Relaxed crystal structures

KRh2In4 (P4/mmm), relaxed in PBE:
{"group": "P4/mmm", "cell": {"a": 4.346, "c": 9.861}, "sites": [["Rh", "1a", 0, 0, 0], ["K", "1b", 0, 0, 0.5], ["Rh", "1c", 0.5, 0.5, 0], ["In", "4i", 0, 0.5, 0.1853]]}

LaMgRhIn4 (P4/mmm), relaxed in PBE:
{"group": "P4/mmm", "cell": {"a": 4.754, "c": 7.597}, "sites": [["La", "1a", 0, 0, 0], ["Rh", "1b", 0, 0, 0.5], ["Mg", "1c", 0.5, 0.5, 0], ["In", "4i", 0, 0.5, 0.304]]}

LiPt2In4 (P4/mmm), relaxed in r2SCAN:
{"group": "P4/mmm", "cell": {"a": 4.565, "c": 6.511}, "sites": [["Li", "1a", 0, 0, 0], ["Pt", "1b", 0, 0, 0.5], ["Pt", "1c", 0.5, 0.5, 0], ["In", "4i", 0, 0.5, 0.2598]]}

LiIrAuIn4 (P4/mmm), relaxed in PBE:
{"group": "P4/mmm", "cell": {"a": 4.656, "c": 6.662}, "sites": [["Li", "1a", 0, 0, 0], ["Ir", "1b", 0, 0, 0.5], ["Au", "1c", 0.5, 0.5, 0], ["In", "4i", 0, 0.5, 0.2716]]}

MgPt2In4 (P4/mmm), relaxed in PBE:
{"group": "P4/mmm", "cell": {"a": 4.556, "c": 7.037}, "sites": [["Mg", "1a", 0, 0, 0], ["Pt", "1b", 0, 0, 0.5], ["Pt", "1c", 0.5, 0.5, 0], ["In", "4i", 0, 0.5, 0.2722]]}

LiPtAuIn4 (P4/mmm), relaxed in r2SCAN:
{"group": "P4/mmm", "cell": {"a": 4.598, "c": 6.638}, "sites": [["Li", "1a", 0, 0, 0], ["Au", "1b", 0, 0, 0.5], ["Pt", "1c", 0.5, 0.5, 0], ["In", "4i", 0, 0.5, 0.2529]]}

LiIrPtIn4 (P4/mmm), relaxed in r2SCAN:
{"group": "P4/mmm", "cell": {"a": 4.552, "c": 6.477}, "sites": [["Li", "1a", 0, 0, 0], ["Ir", "1b", 0, 0, 0.5], ["Pt", "1c", 0.5, 0.5, 0], ["In", "4i", 0, 0.5, 0.2639]]}

ThCoIn5 (P4/mmm), relaxed in PBE:
{"group": "P4/mmm", "cell": {"a": 4.663, "c": 7.629}, "sites": [["Th", "1a", 0, 0, 0], ["Co", "1b", 0, 0, 0.5], ["In", "1c", 0.5, 0.5, 0], ["In", "4i", 0, 0.5, 0.311]]}
